Relaxed point defects in Hf7As4 (C2/m)

Each is one defect in a periodic cell, named by the atoms that it adds and removes. Nearby atoms may have rearranged, and its site needn't be the most stable one. Unless it was free, the lattice is the bulk crystal's, which may come from another functional.

One interstitial He atom (As16HeHf28, net moment 1.1 μB), relaxed in r2SCAN with the lattice free:
45
Lattice="-0.0001 -7.2085 -0.0004 -8.0276 -5.4065 -0.0046 -4.3427 -1.8029 -14.6354" pbc="T T T"
Hf -4.343 -9.003 -14.612
Hf -4.341 -5.416 -14.609
Hf -7.076 -7.213 -14.155
Hf -7.081 -10.813 -14.15
As -9.917 -10.806 -13.037
As -9.921 -7.214 -13.039
As -5.901 -9.013 -12.442
As -5.902 -5.408 -12.445
Hf -3.828 -7.206 -12.171
Hf -3.828 -3.605 -12.163
Hf -8.402 -9.007 -11.658
Hf -8.403 -5.41 -11.66
Hf -10.346 -10.818 -10.122
Hf -10.342 -7.206 -10.119
Hf -5.559 -9.006 -9.767
Hf -5.558 -5.411 -9.769
As -7.633 -10.815 -9.705
As -7.627 -7.208 -9.689
As -3.757 -7.211 -8.722
As -3.749 -3.605 -8.739
Hf -8.892 -9.01 -7.996
Hf -8.898 -5.407 -7.992
Hf -6.159 -3.606 -7.355
Hf -6.165 -7.208 -7.3
Hf -3.434 -5.41 -6.678
Hf -3.427 -1.802 -6.674
As -8.624 -10.812 -5.963
As -8.573 -7.209 -5.955
As -4.676 -7.209 -4.959
As -4.654 -3.605 -4.962
Hf -6.761 -9.135 -4.914
Hf -6.762 -5.284 -4.912
Hf -1.959 -7.231 -4.506
Hf -1.955 -3.581 -4.503
He -7.028 -7.205 -3.754
Hf -3.957 -9.005 -2.977
Hf -3.951 -5.414 -2.986
Hf -8.538 -10.816 -2.444
Hf -8.57 -7.21 -2.334
As -6.438 -9.076 -2.136
As -6.433 -5.338 -2.136
As -2.461 -7.203 -1.567
As -2.466 -3.612 -1.563
Hf -5.293 -7.207 -0.469
Hf -5.256 -3.603 -0.426

One interstitial N atom (As24Hf42N, net moment 3 μB), relaxed in r2SCAN with the lattice free:
67
Lattice="8.0291 5.424 0.0089 -8.0291 5.424 -0.0089 -3.6773 0 14.5431" pbc="T T T"
Hf -2.782 1.845 0.435
Hf -2.782 5.385 0.435
Hf -2.617 9.039 0.465
As 2.451 3.615 1.597
As -5.594 5.461 1.566
As 2.435 7.193 1.575
As -1.594 3.615 2.17
As 6.443 5.484 2.19
As -1.587 7.17 2.181
Hf 0.441 9.039 2.232
Hf 0.498 1.844 2.507
Hf 0.498 5.386 2.507
Hf -4.108 3.615 2.925
Hf -4.086 7.223 2.945
Hf 3.943 5.431 2.954
Hf 2.02 3.615 4.503
Hf -6.037 5.383 4.468
Hf 1.992 7.271 4.477
Hf -1.256 3.615 4.839
Hf 6.788 5.419 4.846
Hf -1.241 7.235 4.838
As -3.323 1.812 4.906
As -3.323 5.418 4.906
As -3.308 9.039 4.896
As 0.562 1.8 5.83
As 0.562 5.43 5.83
As 0.556 9.039 5.894
Hf -4.575 3.615 6.627
Hf 3.448 5.433 6.617
Hf -4.581 7.221 6.608
Hf -1.849 1.808 7.26
Hf -1.849 5.422 7.26
Hf -1.849 9.039 7.26
Hf 0.877 3.615 7.894
Hf -7.146 5.433 7.904
Hf 0.883 7.221 7.913
As -4.254 9.039 8.627
As -4.26 1.8 8.691
As -4.26 5.43 8.691
As -0.375 1.812 9.615
As -0.375 5.418 9.615
As -0.39 9.039 9.625
Hf -2.442 3.615 9.682
Hf 5.572 5.419 9.692
Hf -2.457 7.235 9.683
Hf -5.718 3.615 10.018
Hf -5.691 7.271 10.044
Hf 2.339 5.383 10.053
Hf 0.41 3.615 11.596
Hf -7.641 5.431 11.567
Hf 0.388 7.223 11.576
Hf -4.196 1.844 12.014
Hf -4.196 5.386 12.014
As -10.141 5.484 12.331
As -2.112 7.17 12.34
Hf -4.139 9.039 12.289
As -2.104 3.615 12.351
As -6.15 3.615 12.924
As -6.133 7.193 12.946
As 1.896 5.461 12.955
Hf -0.916 1.845 14.086
Hf -0.916 5.385 14.086
Hf -1.081 9.039 14.056
Hf -3.688 0.299 14.532
Hf -3.688 3.615 14.532
Hf -3.688 6.931 14.532
N -3.688 9.039 14.532

One interstitial C atom (As24CHf42, net moment 2.9 μB), relaxed in r2SCAN with the lattice free:
67
Lattice="8.0525 5.4484 -0.0024 -8.0525 5.4484 0.0024 -3.7083 0 14.4528" pbc="T T T"
Hf 0.013 0.022 0
Hf 0.013 3.632 0
Hf 0.013 7.242 0
Hf -2.748 9.08 0.447
Hf -2.723 1.835 0.459
Hf -2.723 5.429 0.459
As 2.427 3.632 1.583
As -5.582 5.448 1.576
As 2.471 7.264 1.574
As 6.486 5.449 2.126
As -1.566 7.263 2.128
As -1.521 3.632 2.212
Hf 0.527 9.08 2.419
Hf 0.521 1.792 2.467
Hf 0.521 5.472 2.467
Hf 3.973 5.43 2.915
Hf -4.079 7.282 2.917
Hf -4.036 3.632 2.958
Hf 1.997 3.632 4.479
Hf -5.988 5.409 4.474
Hf 2.065 7.303 4.471
Hf -1.226 7.343 4.76
Hf -1.226 10.817 4.76
As -3.308 1.737 4.866
As -3.308 5.526 4.866
As -3.351 9.08 4.876
Hf -1.304 3.632 5.002
As 0.573 1.748 5.741
As 0.573 5.515 5.741
As 0.609 9.08 5.818
Hf -4.411 3.632 6.629
Hf 3.435 5.424 6.604
Hf -4.617 7.288 6.606
Hf -1.842 1.491 7.226
C -1.842 3.632 7.226
Hf -1.842 5.772 7.226
Hf -1.842 9.08 7.226
Hf 0.727 3.632 7.823
Hf -7.118 5.424 7.848
Hf 0.934 7.288 7.846
As -4.293 9.08 8.634
As -4.256 1.748 8.711
As -4.256 5.515 8.711
Hf -2.379 3.632 9.45
As -0.375 1.737 9.586
As -0.375 5.526 9.586
As -0.332 9.08 9.576
Hf -2.458 7.343 9.692
Hf -2.458 10.817 9.692
Hf -5.681 3.632 9.973
Hf 2.304 5.409 9.978
Hf -5.748 7.303 9.981
Hf 0.353 3.632 11.494
Hf -7.656 5.43 11.537
Hf 0.396 7.282 11.535
Hf -4.204 1.792 11.985
Hf -4.204 5.472 11.985
Hf -4.21 9.08 12.033
As -2.162 3.632 12.24
As -10.169 5.449 12.326
As -2.117 7.263 12.324
As -6.111 3.632 12.869
As 1.899 5.448 12.876
As -6.154 7.264 12.878
Hf -0.96 1.835 13.993
Hf -0.96 5.429 13.993
Hf -0.935 9.08 14.005

One interstitial B atom (As24BHf42, net moment 2.8 μB), relaxed in r2SCAN with the lattice free:
67
Lattice="8.0406 5.4542 -0.0047 -8.0406 5.4542 0.0046 -3.7071 0 14.4922" pbc="T T T"
Hf 0.013 0.026 0
Hf 0.013 3.636 0
Hf 0.013 7.246 0
Hf -2.745 9.09 0.45
Hf -2.719 1.836 0.458
Hf -2.719 5.435 0.458
As 2.426 3.636 1.583
As -5.565 5.453 1.579
As 2.475 7.272 1.574
As 6.473 5.458 2.125
As -1.568 7.268 2.13
As -1.521 3.636 2.206
Hf 0.525 9.09 2.412
Hf 0.523 1.791 2.463
Hf 0.523 5.48 2.463
Hf 3.964 5.432 2.923
Hf -4.077 7.293 2.928
Hf -4.027 3.636 2.973
Hf 1.984 3.636 4.485
Hf -5.976 5.408 4.482
Hf 2.064 7.317 4.477
Hf -1.215 7.368 4.763
Hf -1.215 10.811 4.763
As -3.295 1.737 4.885
As -3.295 5.535 4.885
As -3.351 9.09 4.887
Hf -1.287 3.636 4.976
As 0.569 1.742 5.759
As 0.569 5.529 5.759
As 0.624 9.09 5.857
Hf 3.419 5.432 6.608
Hf -4.622 7.294 6.613
Hf -4.384 3.636 6.656
Hf -1.841 1.433 7.246
B -1.841 3.636 7.246
Hf -1.841 5.838 7.246
Hf -1.841 9.09 7.246
Hf 0.702 3.636 7.835
Hf -7.101 5.432 7.883
Hf 0.94 7.294 7.878
As -4.306 9.09 8.634
As -4.251 1.742 8.733
As -4.251 5.529 8.733
Hf -2.395 3.636 9.515
As -0.387 1.737 9.606
As -0.387 5.535 9.606
As -0.33 9.09 9.605
Hf -2.467 7.368 9.728
Hf -2.467 10.811 9.728
Hf -5.666 3.636 10.007
Hf 2.294 5.408 10.01
Hf -5.746 7.317 10.014
Hf 0.345 3.636 11.518
Hf -7.645 5.432 11.568
Hf 0.395 7.293 11.564
Hf -4.205 1.791 12.028
Hf -4.205 5.48 12.028
Hf -4.207 9.09 12.079
As -2.161 3.636 12.286
As -10.155 5.458 12.366
As -2.114 7.268 12.362
As -6.108 3.636 12.908
As 1.883 5.453 12.913
As -6.157 7.272 12.917
Hf -0.963 1.836 14.034
Hf -0.963 5.435 14.034
Hf -0.937 9.09 14.041

One interstitial H atom (As24HHf42, net moment 2.7 μB), relaxed in r2SCAN with the lattice free:
67
Lattice="8.0517 5.3858 0.0204 -8.0517 5.3858 -0.0204 -3.6668 0 14.5803" pbc="T T T"
Hf 0.006 3.583 0.002
Hf 0.006 7.187 0.002
Hf -2.729 1.795 0.442
Hf -2.73 5.385 0.45
Hf -2.729 8.975 0.442
As 2.46 3.591 1.592
As -5.601 5.385 1.588
As 2.46 7.179 1.592
As -1.561 3.59 2.166
As 6.498 5.385 2.181
As -1.561 7.18 2.166
Hf 0.517 1.8 2.461
Hf 0.517 5.385 2.457
Hf 0.517 8.971 2.461
Hf -4.065 3.589 2.948
Hf -4.065 7.182 2.948
Hf 3.993 5.385 2.963
Hf 2.042 3.599 4.508
Hf -6.015 5.385 4.484
Hf 2.042 7.171 4.508
Hf -1.229 3.59 4.839
Hf -1.229 7.18 4.839
As -3.299 1.788 4.915
As -3.307 5.385 4.916
Hf 6.826 5.385 4.854
As -3.299 8.983 4.915
As 0.582 1.795 5.861
As 0.576 5.385 5.869
As 0.582 8.975 5.861
Hf -4.574 3.574 6.617
Hf -4.574 7.196 6.617
Hf 3.491 5.385 6.67
Hf -1.831 1.795 7.28
Hf -1.835 5.385 7.287
Hf -1.831 8.975 7.28
Hf 0.903 3.588 7.923
Hf -7.179 5.385 7.902
Hf 0.903 7.183 7.923
As -4.304 5.385 8.601
As -4.227 1.809 8.713
As -4.227 8.962 8.713
As -0.324 5.385 9.641
As -0.378 1.807 9.653
Hf -10.487 5.385 9.713
As -0.378 8.963 9.653
Hf -2.454 3.65 9.767
Hf -2.454 7.12 9.767
Hf -5.708 3.608 10.047
Hf -5.708 7.163 10.047
Hf 2.367 5.385 10.077
H -2.744 5.385 10.749
Hf 0.422 3.596 11.624
Hf -7.643 5.385 11.601
Hf 0.422 7.175 11.624
Hf -4.168 1.803 12.103
Hf -4.155 5.385 12.114
Hf -4.168 8.967 12.103
As -10.15 5.385 12.388
As -2.061 3.543 12.452
As -2.061 7.228 12.452
As -6.109 3.593 12.978
As 1.955 5.385 12.995
As -6.109 7.178 12.978
Hf -0.896 1.778 14.143
Hf -8.948 3.607 14.122
Hf -0.899 5.385 14.125
Hf -11.706 5.385 14.556

One interstitial Al atom (AlAs24Hf42, net moment 2.2 μB), relaxed in r2SCAN with the lattice free:
67
Lattice="8.1055 5.4106 0.0122 -8.1055 5.4106 -0.0122 -3.7065 0 14.5481" pbc="T T T"
Hf -2.824 1.848 0.381
Hf -2.824 5.378 0.381
Hf -2.753 9.024 0.379
As 2.427 3.613 1.577
As -5.649 5.409 1.551
As 2.456 7.227 1.563
As 6.554 5.682 2.112
As -1.552 6.955 2.1
As -1.578 3.613 2.156
Hf 0.543 9.024 2.43
Hf 0.558 1.828 2.487
Hf 0.558 5.398 2.487
Hf -4.108 3.613 2.924
Hf 3.965 5.447 2.94
Hf -4.14 7.19 2.928
Al -2.127 9.024 3.068
Hf 2.047 3.613 4.507
Hf -6.068 5.391 4.497
Hf 2.038 7.246 4.51
Hf -1.258 3.613 4.83
Hf -1.238 0.034 4.876
As -3.346 1.817 4.91
As -3.346 5.41 4.91
Hf -1.238 7.192 4.876
As -3.438 9.024 5.069
As 0.574 1.815 5.836
As 0.574 5.411 5.836
As 0.574 9.024 5.885
Hf -4.605 3.613 6.649
Hf 3.471 5.458 6.681
Hf -4.634 7.179 6.669
Hf -1.856 1.835 7.278
Hf -1.856 5.391 7.278
Hf -1.848 9.024 7.281
Hf 0.884 3.613 7.906
Hf -7.219 5.424 7.901
Hf 0.886 7.213 7.913
As -4.268 1.82 8.724
As -4.268 5.406 8.724
As -4.271 9.024 8.705
As -0.374 1.814 9.627
As -0.374 5.412 9.627
As -0.376 9.024 9.626
Hf -2.454 0.012 9.699
Hf -2.449 3.613 9.711
Hf -2.454 7.214 9.699
Hf -5.77 3.613 10.025
Hf 2.339 5.416 10.036
Hf -5.767 7.221 10.023
Hf 0.397 3.613 11.604
Hf -7.717 5.418 11.578
Hf 0.389 7.218 11.59
Hf -4.215 1.813 12.047
Hf -4.215 5.413 12.047
Hf -4.213 9.024 12.045
As -10.237 5.425 12.341
As -2.132 3.613 12.372
As -2.131 7.212 12.353
As -6.146 3.613 12.891
As 1.956 5.426 12.93
As -6.15 7.21 12.918
Hf -0.947 1.813 14.092
Hf -0.947 5.413 14.092
Hf -0.959 9.024 14.061
Hf -3.693 0.023 14.509
Hf -3.714 3.613 14.532
Hf -3.693 7.203 14.509

One interstitial O atom (As24Hf42O), relaxed in r2SCAN with the lattice free:
67
Lattice="8.1978 5.3968 0.0317 -8.1978 5.3967 -0.0317 -3.7134 0 14.3646" pbc="T T T"
Hf -2.809 1.801 0.412
Hf -2.809 5.397 0.412
Hf -2.802 8.996 0.415
As 2.445 3.599 1.593
As -5.732 5.398 1.572
As 2.465 7.197 1.603
As -1.599 3.599 2.124
As -1.587 7.2 2.123
As 6.611 5.395 2.155
Hf 0.506 1.796 2.467
Hf 0.506 5.402 2.467
Hf 0.522 8.996 2.497
Hf -4.145 3.599 2.888
Hf 4.057 5.388 2.901
Hf -4.141 7.207 2.869
Hf 2.099 3.599 4.465
Hf -6.077 5.442 4.467
Hf 2.121 7.154 4.499
Hf -1.343 3.599 4.749
Hf -1.304 7.231 4.747
Hf 6.894 5.364 4.778
As -3.319 8.996 4.803
As -3.384 1.786 4.856
As -3.384 5.412 4.856
As 0.426 1.765 5.592
As 0.426 5.433 5.592
As 0.556 8.996 5.671
O 2.524 3.599 6.518
Hf -4.628 3.599 6.596
Hf 3.638 5.374 6.686
Hf -4.56 7.221 6.654
Hf -1.87 1.805 7.174
Hf -1.87 5.393 7.174
Hf -1.851 8.996 7.186
Hf 0.858 3.599 7.748
Hf -7.277 5.419 7.702
Hf 0.92 7.176 7.734
As -4.252 1.806 8.696
As -4.252 5.392 8.696
As -4.116 8.996 8.911
As -0.328 1.808 9.494
As -0.328 5.39 9.494
As -0.319 8.996 9.484
Hf -2.412 3.599 9.589
Hf -10.561 5.452 9.563
Hf -2.364 7.143 9.595
Hf -5.835 3.599 9.868
Hf 2.369 5.382 9.901
Hf -5.828 7.213 9.869
Hf -7.776 5.406 11.437
Hf 0.418 3.599 11.483
Hf 0.422 7.189 11.469
Hf -4.235 1.804 11.859
Hf -4.235 5.395 11.859
Hf -4.227 8.996 11.872
As -2.133 3.599 12.22
As -10.329 5.4 12.188
As -2.131 7.195 12.219
As -6.185 3.599 12.744
As -6.169 7.197 12.744
As 2.028 5.398 12.775
Hf -0.917 1.799 13.925
Hf -0.917 5.4 13.925
Hf -0.92 8.996 13.932
Hf -3.713 0.002 14.357
Hf -3.724 3.599 14.354
Hf -3.713 7.197 14.357

One interstitial F atom (As24FHf42, net moment 2.4 μB), relaxed in r2SCAN with the lattice free:
67
Lattice="8.0544 5.4013 0.0139 -8.0544 5.4013 -0.0139 -3.6798 0 14.6245" pbc="T T T"
Hf 0.022 3.574 0.006
Hf -8.028 5.383 -0.01
Hf 0.022 7.193 0.006
Hf -2.714 1.774 0.462
Hf -2.715 5.383 0.474
Hf -2.714 8.993 0.462
As 2.484 3.582 1.595
As -5.601 5.383 1.625
As 2.484 7.185 1.595
As -1.543 3.579 2.176
As 6.524 5.383 2.192
As -1.543 7.188 2.176
Hf 0.533 1.793 2.472
Hf 0.537 5.383 2.454
Hf 0.533 8.974 2.472
Hf -4.048 3.585 2.964
Hf 4.012 5.383 2.964
Hf -4.048 7.182 2.964
Hf 2.062 3.597 4.509
Hf -5.997 5.383 4.496
Hf 2.062 7.17 4.509
Hf -1.207 10.785 4.85
As -3.277 1.776 4.92
Hf -1.205 3.587 4.852
As -3.285 5.383 4.931
Hf -1.205 7.18 4.852
As -3.277 8.991 4.92
As 0.606 1.783 5.862
As 0.605 5.383 5.886
As 0.606 8.984 5.862
Hf -4.559 3.563 6.614
Hf -4.559 7.204 6.614
Hf 3.514 5.383 6.664
Hf -1.807 1.777 7.285
Hf -1.808 5.383 7.307
Hf -1.807 8.99 7.285
Hf 0.946 3.573 7.925
Hf -7.158 5.383 7.909
Hf 0.946 7.193 7.925
As -4.297 5.383 8.586
As -4.218 1.796 8.71
As -4.218 8.971 8.71
As -0.259 5.383 9.618
As -0.348 1.785 9.664
Hf -10.478 5.383 9.737
As -0.348 8.982 9.664
Hf -2.416 3.571 9.766
Hf -2.416 7.196 9.766
Hf -5.689 3.611 10.077
Hf 2.413 5.383 10.103
Hf -5.689 7.155 10.077
F -2.74 5.383 10.862
Hf 0.424 3.602 11.635
Hf -7.652 5.383 11.639
Hf 0.424 7.165 11.635
Hf -4.173 1.807 12.158
Hf -4.173 8.96 12.158
Hf -4.274 5.383 12.258
As -10.161 5.383 12.437
As -2.014 3.452 12.544
As -2.014 7.315 12.544
As -6.158 3.568 13.046
As 1.946 5.383 13.033
As -6.158 7.199 13.046
Hf -8.93 3.63 14.201
Hf -0.904 5.383 14.16
Hf -8.93 7.137 14.201

One interstitial Co atom (As24CoHf42, net moment 1 μB), relaxed in r2SCAN with the lattice free:
67
Lattice="8.0802 5.4124 0.0055 -8.0802 5.4124 -0.0055 -3.707 0 14.5386" pbc="T T T"
Hf -0.013 3.569 0.042
Hf -8.07 5.415 0
Hf -0.013 7.261 0.042
Hf -2.763 1.799 0.443
Hf -2.763 9.031 0.443
Hf -2.739 5.415 0.472
As 2.434 3.605 1.616
As -5.64 5.415 1.622
As 2.434 7.225 1.616
As -1.584 3.598 2.184
As 6.5 5.415 2.168
As -1.584 7.233 2.184
Hf 0.499 1.801 2.499
Hf 0.493 5.415 2.493
Hf 0.499 9.03 2.499
Hf -4.092 3.61 2.959
Hf 3.983 5.415 2.954
Hf -4.092 7.221 2.959
Hf 2.046 3.609 4.514
Hf -6.035 5.415 4.502
Hf 2.046 7.222 4.514
Hf -1.257 3.602 4.841
Hf 6.819 5.415 4.838
Hf -1.257 7.229 4.841
As -3.328 1.802 4.92
As -3.327 5.415 4.913
As -3.328 9.028 4.92
As 0.559 1.797 5.823
As 0.562 5.415 5.825
As 0.559 9.033 5.823
Hf -4.594 3.608 6.633
Hf -4.594 7.222 6.633
Hf 3.493 5.415 6.651
Hf -1.85 5.415 7.25
Hf -1.85 1.79 7.269
Hf -1.85 9.04 7.269
Hf 0.905 3.584 7.879
Hf -7.195 5.415 7.888
Hf 0.905 7.246 7.879
As -4.263 1.814 8.716
As -4.275 5.415 8.651
As -4.263 9.016 8.716
As -0.302 5.415 9.502
As -0.377 1.817 9.63
As -0.377 9.013 9.63
Hf -2.456 3.652 9.699
Hf -10.521 5.415 9.699
Hf -2.456 7.178 9.699
Hf -5.733 3.634 10.041
Hf 2.351 5.415 10.034
Hf -5.733 7.196 10.041
Co -1.517 5.415 11.464
Hf 0.402 3.619 11.593
Hf -7.681 5.415 11.582
Hf 0.402 7.211 11.593
Hf -4.223 1.797 12.058
Hf -4.154 5.415 12.091
Hf -4.223 9.033 12.058
As -2.157 3.454 12.428
As -10.194 5.415 12.371
As -2.157 7.376 12.428
As -6.148 3.617 12.962
As 1.97 5.415 12.954
As -6.148 7.213 12.962
Hf -8.996 3.635 14.118
Hf -1.011 5.415 14.095
Hf -8.996 7.196 14.118

One interstitial Fe atom (As24FeHf42, net moment 0.2 μB), relaxed in r2SCAN with the lattice free:
67
Lattice="8.076 5.4158 0.006 -8.076 5.4158 -0.006 -3.7042 0 14.5528" pbc="T T T"
Hf -0.003 3.561 0.034
Hf -8.056 5.413 -0.005
Hf -0.003 7.264 0.034
Hf -2.753 1.798 0.44
Hf -2.753 9.027 0.44
Hf -2.728 5.413 0.469
As 2.446 3.599 1.608
As -5.625 5.413 1.62
As 2.446 7.226 1.608
As -1.57 3.597 2.178
As 6.507 5.413 2.163
As -1.57 7.228 2.178
Hf 0.512 1.796 2.491
Hf 0.509 5.413 2.481
Hf 0.512 9.029 2.491
Hf 3.991 5.413 2.946
Hf -4.078 3.605 2.955
Hf -4.078 7.22 2.955
Hf 2.056 3.604 4.509
Hf -6.021 5.413 4.498
Hf 2.056 7.221 4.509
Hf -1.242 3.597 4.835
Hf 6.828 5.413 4.833
Hf -1.242 7.228 4.835
As -3.313 1.797 4.916
As -3.312 5.413 4.906
As -3.313 9.028 4.916
As 0.57 1.791 5.82
As 0.576 5.413 5.825
As 0.57 9.034 5.82
Hf -4.577 3.603 6.626
Hf 3.508 5.413 6.647
Hf -4.577 7.222 6.626
Hf -1.837 5.413 7.24
Hf -1.837 1.79 7.269
Hf -1.837 9.035 7.269
Hf 0.925 3.577 7.87
Hf -7.177 5.413 7.887
Hf 0.925 7.248 7.87
As -4.263 5.413 8.642
As -4.251 1.81 8.709
As -4.251 9.015 8.709
As -0.286 5.413 9.475
As -0.363 1.808 9.628
As -0.363 9.017 9.628
Hf -2.446 3.652 9.699
Hf -10.51 5.413 9.703
Hf -2.446 7.173 9.699
Hf -5.716 3.631 10.043
Hf 2.36 5.413 10.033
Hf -5.716 7.194 10.043
Fe -1.475 5.413 11.483
Hf 0.407 3.612 11.599
Hf -7.669 5.413 11.587
Hf 0.407 7.213 11.599
Hf -4.228 1.788 12.071
Hf -4.145 5.413 12.104
Hf -4.228 9.037 12.071
As -2.152 3.425 12.427
As -10.183 5.413 12.38
As -2.152 7.4 12.427
As -6.139 3.617 12.972
As 1.969 5.413 12.974
As -6.139 7.209 12.972
Hf -8.978 3.637 14.128
Hf -0.996 5.413 14.094
Hf -8.978 7.188 14.128
